Relaxed structures from a DFT study of Ru at the Σ9 (221)[1-10] symmetric tilt grain boundary in bcc Mo

They can include metastable forms and reference structures, such as a clean host or a free molecule. Learned potentials proposed many of the starting structures, and made any amorphous part.

A periodic cell (Mo143Ru), relaxed in r2SCAN with the first 21 atoms held:
144
Lattice="6.6838 6.6838 0 -6.6838 6.6838 0 0 0 25.7116" pbc="T T T"
Mo -2.228 5.874 0.525
Mo 2.228 5.874 0.525
Mo 0 12.558 0.525
Mo 0 4.36 0.55
Mo -2.228 11.044 0.55
Mo 2.228 11.044 0.55
Mo -2.228 2.847 0.97
Mo 2.228 2.847 0.97
Mo 0 9.531 0.97
Mo 0 1.44 1.784
Mo -2.228 8.124 1.784
Mo 2.228 8.124 1.784
Mo -2.228 5.255 23.908
Mo 2.228 5.255 23.908
Mo 0 11.939 23.908
Mo -4.456 6.87 24.622
Mo 0 6.87 24.622
Mo 4.456 6.87 24.622
Mo 0 1.664 24.924
Mo -2.228 8.348 24.924
Mo 2.228 8.348 24.924
Mo -4.456 6.61 2.278
Mo 0 6.611 2.276
Mo 4.457 6.61 2.277
Mo -2.227 5.045 2.837
Mo 2.228 5.046 2.838
Mo -0.001 11.729 2.837
Mo 2.228 10.281 3.249
Mo 0.001 3.597 3.25
Mo -2.228 10.281 3.251
Mo -4.455 8.8 3.805
Mo 0 8.799 3.805
Mo 4.457 8.799 3.805
Mo 0 0.645 4.367
Mo -2.229 7.329 4.367
Mo 2.227 7.329 4.366
Mo -4.456 5.826 4.875
Mo 0 5.826 4.877
Mo 4.456 5.827 4.878
Mo -2.228 4.334 5.39
Mo 2.228 4.335 5.392
Mo -0.001 11.018 5.39
Mo 0.003 2.85 5.92
Mo -2.23 9.534 5.92
Mo 2.229 9.532 5.918
Mo -0.002 8.049 6.44
Mo 4.457 8.05 6.44
Mo -4.456 8.052 6.442
Mo -2.228 6.559 6.977
Mo 2.228 6.557 6.978
Mo 0.001 13.243 6.977
Mo -4.455 5.076 7.5
Mo 0.003 5.075 7.503
Mo 4.456 5.075 7.503
Mo -2.222 3.581 8.009
Mo 2.228 3.586 8.023
Mo -0.004 10.265 8.008
Mo 0.004 2.105 8.536
Mo -2.232 8.789 8.536
Mo 2.228 8.789 8.519
Mo -4.455 7.298 9.077
Mo -0.005 7.287 9.078
Mo 4.463 7.286 9.078
Mo -2.228 5.811 9.594
Mo 2.228 5.817 9.599
Mo 0 12.495 9.594
Mo 2.229 11.014 10.116
Mo -0.007 4.341 10.174
Mo -2.219 11.025 10.174
Mo -2.227 2.84 10.618
Mo 2.228 2.859 10.646
Mo -0.001 9.524 10.618
Mo 2.229 8.095 11.031
Mo -0.002 1.429 11.058
Mo -2.222 8.113 11.058
Mo -4.455 6.511 11.727
Mo -0.011 6.487 11.776
Mo 4.469 6.487 11.776
Mo -2.289 4.977 12.077
Mo 2.229 5.035 12.085
Mo 0.064 11.661 12.077
Mo 0.014 0.787 13.381
Mo -2.228 2.326 13.383
Mo 2.226 2.323 13.414
Mo -2.243 7.471 13.38
Mo 2.229 7.542 13.372
Mo -0.001 9.01 13.382
Mo -0.008 3.838 13.827
Mo -2.223 10.522 13.827
Ru 2.226 10.49 14.028
Mo 2.226 5.262 14.641
Mo -2.21 5.251 14.657
Mo -0.022 11.934 14.657
Mo -4.457 6.736 15.124
Mo 0.009 6.775 15.133
Mo 4.445 6.776 15.133
Mo -0.002 1.637 15.686
Mo -2.229 8.32 15.685
Mo 2.227 8.313 15.716
Mo -2.221 3.08 16.115
Mo 2.227 3.079 16.103
Mo -0.009 9.763 16.115
Mo -4.457 4.568 16.663
Mo 0.001 4.565 16.659
Mo 4.452 4.565 16.659
Mo -2.231 6.034 17.223
Mo 2.226 6.024 17.231
Mo -0.002 12.718 17.223
Mo -4.457 7.532 17.725
Mo 0 7.536 17.735
Mo 4.453 7.536 17.735
Mo -0.002 2.345 18.247
Mo -2.23 9.028 18.247
Mo 2.226 9.03 18.251
Mo -2.229 3.829 18.774
Mo 2.227 3.827 18.774
Mo -0.001 10.512 18.773
Mo -4.458 5.314 19.309
Mo -0.002 5.309 19.302
Mo 4.454 5.309 19.302
Mo -0.001 0.12 19.833
Mo -2.229 6.804 19.834
Mo 2.227 6.802 19.835
Mo -4.456 8.287 20.357
Mo 0 8.286 20.358
Mo 4.456 8.286 20.359
Mo -0.001 3.096 20.869
Mo -2.229 9.78 20.869
Mo 2.227 9.779 20.873
Mo -2.228 4.57 21.396
Mo 2.227 4.57 21.392
Mo -0.002 11.255 21.395
Mo -4.457 6.069 21.935
Mo -0.001 6.07 21.937
Mo 4.455 6.07 21.937
Mo -0.001 0.862 22.45
Mo -2.229 7.546 22.449
Mo 2.227 7.547 22.45
Mo -2.229 2.344 23.01
Mo 2.227 2.343 23.008
Mo -0.002 9.028 23.011
Mo 0 3.827 23.497
Mo -2.23 10.511 23.497
Mo 2.227 10.511 23.496

A slab (Mo143Ru), relaxed in r2SCAN with the first 21 atoms held:
144
Lattice="6.6838 6.6838 0 -6.6838 6.6838 0 0 0 37.46" pbc="T T F"
Mo -2.228 5.254 17.166
Mo 2.228 5.254 17.166
Mo 0 11.938 17.166
Mo -4.456 6.879 17.912
Mo 0 6.879 17.912
Mo 4.456 6.879 17.912
Mo 0 1.674 18.195
Mo -2.228 8.359 18.195
Mo 2.228 8.358 18.195
Mo 0 4.345 19.529
Mo -2.228 5.859 19.489
Mo 2.228 5.86 19.489
Mo -2.228 11.029 19.529
Mo 2.228 11.029 19.529
Mo 0 12.543 19.489
Mo -2.228 2.831 19.951
Mo 2.228 2.831 19.951
Mo 0 9.515 19.951
Mo 0 1.417 20.765
Mo -2.228 8.102 20.765
Mo 2.228 8.101 20.765
Mo 0 0.939 6.495
Mo -2.228 7.623 6.495
Ru 2.228 7.672 6.545
Mo -2.191 2.332 6.944
Mo -0.037 9.015 6.944
Mo 2.228 2.358 6.956
Mo -0.003 3.863 7.421
Mo -2.225 10.547 7.421
Mo 2.228 10.54 7.458
Mo 2.228 5.326 7.814
Mo -2.23 5.319 7.862
Mo 0.002 12.003 7.862
Mo -4.456 6.785 8.3
Mo 0.009 6.791 8.309
Mo 4.447 6.792 8.309
Mo 0.003 1.587 8.873
Mo -2.231 8.27 8.873
Mo 2.228 8.281 8.889
Mo -2.222 3.06 9.407
Mo 2.228 3.074 9.406
Mo -0.006 9.744 9.407
Mo -4.456 4.558 9.913
Mo 0.004 4.561 9.91
Mo 4.452 4.561 9.91
Mo -2.225 6.048 10.447
Mo 2.228 6.053 10.433
Mo -0.003 12.732 10.447
Mo -4.456 7.537 10.976
Mo -0.002 7.538 10.978
Mo 4.457 7.538 10.978
Mo 0.002 2.346 11.539
Mo -2.23 9.03 11.539
Mo 2.228 9.028 11.542
Mo 2.228 3.835 12.049
Mo -2.225 3.834 12.051
Mo -0.003 10.518 12.051
Mo -4.456 5.324 12.56
Mo 0.001 5.327 12.56
Mo 4.455 5.327 12.56
Mo 0.001 0.123 13.096
Mo -2.229 6.807 13.096
Mo 2.228 6.806 13.098
Mo -4.456 8.285 13.627
Mo 0 8.285 13.627
Mo 4.456 8.285 13.627
Mo 0.001 3.094 14.128
Mo -2.229 9.778 14.128
Mo 2.228 9.777 14.13
Mo -2.228 4.568 14.646
Mo 2.228 4.569 14.645
Mo 0 11.252 14.646
Mo -4.456 6.059 15.195
Mo 0 6.059 15.195
Mo 4.455 6.059 15.195
Mo 0 0.858 15.712
Mo -2.228 7.542 15.712
Mo 2.228 7.543 15.713
Mo -2.228 2.338 16.264
Mo 2.228 2.339 16.265
Mo 0 9.022 16.264
Mo 0.001 3.827 16.749
Mo -2.228 10.511 16.749
Mo 2.228 10.512 16.748
Mo -4.456 6.59 21.27
Mo 0 6.59 21.27
Mo 4.455 6.59 21.27
Mo -2.229 5.025 21.813
Mo 2.227 5.025 21.813
Mo -0.001 11.709 21.813
Mo -0.001 3.573 22.231
Mo -2.229 10.257 22.231
Mo 2.227 10.257 22.231
Mo -4.457 8.777 22.796
Mo -0.001 8.777 22.796
Mo 4.455 8.777 22.796
Mo -0.001 0.628 23.349
Mo -2.229 7.312 23.349
Mo 2.227 7.312 23.349
Mo -4.457 5.809 23.847
Mo -0.001 5.81 23.847
Mo 4.455 5.81 23.847
Mo -2.229 4.324 24.363
Mo 2.226 4.324 24.363
Mo -0.001 11.008 24.363
Mo -0.002 2.847 24.899
Mo -2.229 9.531 24.899
Mo 2.227 9.531 24.899
Mo -4.458 8.041 25.413
Mo -0.002 8.041 25.414
Mo 4.454 8.041 25.414
Mo -2.23 6.548 25.931
Mo 2.226 6.548 25.931
Mo -0.002 13.232 25.931
Mo -4.458 5.059 26.486
Mo -0.002 5.059 26.486
Mo 4.454 5.059 26.486
Mo -2.23 3.568 27.018
Mo 2.226 3.568 27.018
Mo -0.002 10.252 27.018
Mo -0.002 2.08 27.551
Mo -2.23 8.764 27.551
Mo 2.226 8.764 27.551
Mo -4.458 7.269 28.061
Mo -0.002 7.269 28.061
Mo 4.454 7.269 28.061
Mo -2.23 5.793 28.597
Mo 2.226 5.793 28.597
Mo -0.002 12.477 28.597
Mo -0.002 4.312 29.167
Mo -2.23 10.995 29.167
Mo 2.226 10.995 29.167
Mo -2.23 2.854 29.606
Mo 2.225 2.854 29.606
Mo -0.002 9.537 29.606
Mo -0.003 1.386 30.042
Mo -2.231 8.07 30.042
Mo 2.225 8.07 30.042
Mo -4.459 6.559 30.512
Mo -0.003 6.559 30.512
Mo 4.453 6.559 30.512
Mo -2.231 5.132 30.969
Mo 2.225 5.132 30.969
Mo -0.003 11.816 30.969

A slab (Mo143Ru), relaxed in r2SCAN with the first 21 atoms held:
144
Lattice="6.6838 6.6838 0 -6.6838 6.6838 0 0 0 37.46" pbc="T T F"
Mo -2.228 5.254 17.166
Mo 2.228 5.254 17.166
Mo 0 11.938 17.166
Mo -4.456 6.879 17.912
Mo 0 6.879 17.912
Mo 4.456 6.879 17.912
Mo 0 1.674 18.195
Mo -2.228 8.359 18.195
Mo 2.228 8.358 18.195
Mo 0 4.345 19.529
Mo -2.228 5.859 19.489
Mo 2.228 5.86 19.489
Mo -2.228 11.029 19.529
Mo 2.228 11.029 19.529
Mo 0 12.543 19.489
Mo -2.228 2.831 19.951
Mo 2.228 2.831 19.951
Mo 0 9.515 19.951
Mo 0 1.417 20.765
Mo -2.228 8.102 20.765
Mo 2.228 8.101 20.765
Mo 0 0.93 6.495
Mo -2.228 7.614 6.495
Mo 2.228 7.614 6.494
Mo -2.228 2.351 6.952
Mo 2.228 2.351 6.952
Mo 0 9.035 6.952
Mo 0 3.866 7.425
Mo -2.228 10.55 7.425
Mo 2.228 10.55 7.425
Mo -2.228 5.332 7.859
Mo 2.228 5.332 7.859
Mo 0 12.015 7.859
Mo -4.456 6.793 8.3
Mo 0 6.793 8.3
Mo 4.456 6.793 8.3
Mo 0 1.589 8.869
Mo -2.228 8.273 8.869
Mo 2.228 8.273 8.869
Mo -2.228 3.067 9.407
Mo 2.228 3.067 9.407
Mo 0 9.751 9.407
Mo -4.456 4.558 9.911
Mo 0 4.558 9.911
Mo 4.456 4.558 9.911
Mo -2.228 6.051 10.451
Mo 2.228 6.051 10.451
Mo 0 12.734 10.451
Mo -4.456 7.54 10.978
Mo 0 7.54 10.978
Mo 4.456 7.54 10.978
Mo 0 2.345 11.539
Mo -2.228 9.029 11.539
Mo 2.228 9.029 11.539
Mo -2.228 3.834 12.051
Mo 2.228 3.834 12.052
Mo 0 10.518 12.051
Mo -4.456 5.327 12.56
Mo 0 5.326 12.56
Mo 4.456 5.327 12.56
Mo 0 0.124 13.099
Mo -2.228 6.808 13.099
Mo 2.228 6.808 13.099
Mo -4.456 8.285 13.627
Mo 0 8.285 13.627
Mo 4.456 8.285 13.627
Mo 0 3.094 14.129
Mo -2.228 9.778 14.129
Mo 2.228 9.778 14.13
Mo -2.228 4.568 14.645
Mo 2.228 4.568 14.645
Mo 0 11.252 14.645
Mo -4.456 6.06 15.197
Mo 0 6.059 15.197
Mo 4.456 6.059 15.197
Mo 0 0.858 15.712
Mo -2.228 7.542 15.712
Mo 2.228 7.542 15.712
Mo -2.228 2.339 16.265
Mo 2.228 2.339 16.265
Mo 0 9.023 16.265
Mo 0 3.828 16.749
Mo -2.228 10.512 16.749
Mo 2.228 10.511 16.749
Mo -4.456 6.592 21.267
Mo 0 6.591 21.269
Mo 4.455 6.591 21.269
Mo -2.229 5.026 21.814
Mo 2.228 5.026 21.812
Mo 0.001 11.71 21.814
Mo -0.001 3.574 22.23
Mo -2.227 10.258 22.23
Mo 2.228 10.258 22.23
Mo -4.456 8.779 22.794
Mo 0 8.779 22.796
Mo 4.456 8.779 22.796
Mo 0.001 0.63 23.349
Mo -2.229 7.314 23.349
Mo 2.228 7.313 23.35
Mo -4.456 5.812 23.847
Mo 0.001 5.812 23.846
Mo 4.454 5.812 23.846
Mo -2.23 4.325 24.362
Mo 2.228 4.327 24.364
Mo 0.002 11.009 24.362
Mo -0.003 2.85 24.898
Mo -2.226 9.534 24.898
Mo 2.228 9.534 24.901
Mo -4.456 8.046 25.409
Mo -0.001 8.041 25.414
Mo 4.457 8.041 25.414
Mo -2.223 6.548 25.927
Mo 2.228 6.552 25.932
Mo -0.005 13.232 25.927
Mo -4.456 5.068 26.497
Mo -0.006 5.058 26.489
Mo 4.461 5.059 26.489
Mo -2.234 3.57 27.024
Mo 2.228 3.576 27.021
Mo 0.005 10.253 27.025
Mo 2.228 8.757 27.547
Mo -0.005 2.077 27.556
Mo -2.224 8.761 27.556
Mo -4.456 7.308 28.01
Mo 0 7.266 28.061
Mo 4.455 7.266 28.061
Mo -2.236 5.803 28.593
Mo 2.227 5.778 28.593
Mo 0.007 12.487 28.593
Mo -0.014 4.308 29.171
Mo -2.215 10.992 29.171
Mo 2.227 10.954 29.181
Mo 2.227 2.813 29.595
Mo -2.228 2.865 29.626
Mo -0.001 9.549 29.626
Mo 2.227 8.065 30.032
Mo -0.032 1.402 30.051
Mo -2.197 8.086 30.051
Ru -4.457 6.522 30.384
Mo -0.01 6.546 30.516
Mo 4.464 6.546 30.516
Mo 2.227 5.103 30.949
Mo -2.24 5.179 30.97
Mo 0.01 11.863 30.97

A slab (Mo143Ru), relaxed in r2SCAN with the first 21 atoms held:
144
Lattice="6.6838 6.6838 0 -6.6838 6.6838 0 0 0 37.46" pbc="T T F"
Mo -2.228 5.254 17.166
Mo 2.228 5.254 17.166
Mo 0 11.938 17.166
Mo -4.456 6.879 17.912
Mo 0 6.879 17.912
Mo 4.456 6.879 17.912
Mo 0 1.674 18.195
Mo -2.228 8.359 18.195
Mo 2.228 8.358 18.195
Mo 0 4.345 19.529
Mo -2.228 5.859 19.489
Mo 2.228 5.86 19.489
Mo -2.228 11.029 19.529
Mo 2.228 11.029 19.529
Mo 0 12.543 19.489
Mo -2.228 2.831 19.951
Mo 2.228 2.831 19.951
Mo 0 9.515 19.951
Mo 0 1.417 20.765
Mo -2.228 8.102 20.765
Mo 2.228 8.101 20.765
Mo 0 0.926 6.494
Mo -2.228 7.61 6.494
Mo 2.228 7.61 6.494
Mo -2.228 2.347 6.952
Mo 2.228 2.347 6.952
Mo 0 9.031 6.952
Mo 0 3.862 7.424
Mo -2.228 10.546 7.424
Mo 2.228 10.546 7.424
Mo -2.228 5.328 7.859
Mo 2.228 5.328 7.858
Mo 0 12.012 7.859
Mo -4.456 6.789 8.299
Mo 0 6.789 8.299
Mo 4.456 6.789 8.299
Mo 0 1.586 8.868
Mo -2.228 8.27 8.868
Mo 2.228 8.27 8.868
Mo -2.228 3.063 9.406
Mo 2.228 3.063 9.406
Mo 0 9.747 9.406
Mo -4.456 4.554 9.911
Mo 0 4.554 9.911
Mo 4.456 4.554 9.911
Mo -2.228 6.047 10.45
Mo 2.228 6.048 10.45
Mo 0 12.731 10.45
Mo -4.456 7.537 10.977
Mo 0 7.537 10.977
Mo 4.456 7.537 10.977
Mo 0 2.342 11.538
Mo -2.228 9.026 11.538
Mo 2.228 9.026 11.538
Mo -2.228 3.831 12.051
Mo 2.228 3.831 12.051
Mo 0 10.515 12.051
Mo -4.456 5.324 12.56
Mo 0 5.324 12.56
Mo 4.456 5.324 12.56
Mo 0 0.121 13.098
Mo -2.228 6.805 13.098
Mo 2.228 6.805 13.098
Mo -4.456 8.283 13.627
Mo 0 8.283 13.627
Mo 4.456 8.283 13.627
Mo 0 3.093 14.129
Mo -2.228 9.777 14.129
Mo 2.228 9.777 14.129
Mo -2.228 4.567 14.645
Mo 2.228 4.567 14.645
Mo 0 11.251 14.645
Mo -4.456 6.058 15.197
Mo 0 6.058 15.197
Mo 4.456 6.058 15.197
Mo 0 0.857 15.712
Mo -2.228 7.541 15.712
Mo 2.228 7.541 15.712
Mo -2.228 2.338 16.265
Mo 2.228 2.338 16.265
Mo 0 9.022 16.265
Mo 0 3.827 16.749
Mo -2.228 10.511 16.749
Mo 2.228 10.511 16.748
Mo -4.456 6.591 21.27
Mo 0 6.591 21.27
Mo 4.456 6.591 21.27
Mo -2.228 5.026 21.813
Mo 2.228 5.025 21.812
Mo 0 11.71 21.813
Mo 0 3.575 22.232
Mo -2.228 10.259 22.232
Mo 2.228 10.259 22.232
Mo -4.456 8.779 22.796
Mo -0.001 8.78 22.793
Mo 4.456 8.78 22.792
Mo 0.002 0.63 23.349
Mo -2.23 7.314 23.349
Mo 2.228 7.314 23.348
Mo -4.456 5.815 23.85
Mo 0 5.812 23.846
Mo 4.455 5.812 23.846
Mo -2.228 4.327 24.363
Mo 2.228 4.327 24.365
Mo -0.001 11.011 24.363
Mo -0.001 2.847 24.898
Mo -2.228 9.531 24.898
Mo 2.228 9.537 24.891
Mo -4.456 8.043 25.416
Mo -0.005 8.042 25.41
Mo 4.46 8.042 25.41
Mo -2.225 6.55 25.937
Mo 2.227 6.563 25.935
Mo -0.005 13.234 25.937
Mo -4.456 5.066 26.489
Mo 0.002 5.061 26.487
Mo 4.453 5.061 26.487
Mo -2.231 3.567 27.03
Mo 2.227 3.565 27.013
Mo 0.002 10.251 27.03
Mo 2.227 8.783 27.503
Mo -0.002 2.084 27.555
Mo -2.228 8.768 27.555
Mo -4.457 7.263 28.057
Mo 0 7.276 28.06
Mo 4.455 7.276 28.06
Mo -2.225 5.793 28.602
Mo 2.227 5.785 28.587
Mo -0.004 12.477 28.602
Mo 0 4.322 29.167
Mo -2.23 11.006 29.167
Mo 2.227 10.957 29.157
Mo -2.22 2.869 29.638
Mo 2.227 2.867 29.611
Mo -0.01 9.553 29.638
Ru 2.227 8.082 29.925
Mo -0.004 1.394 30.043
Mo -2.225 8.078 30.043
Mo -4.457 6.552 30.496
Mo -0.015 6.57 30.504
Mo 4.469 6.57 30.504
Mo 2.227 5.166 30.945
Mo -2.218 5.14 30.977
Mo -0.012 11.824 30.977
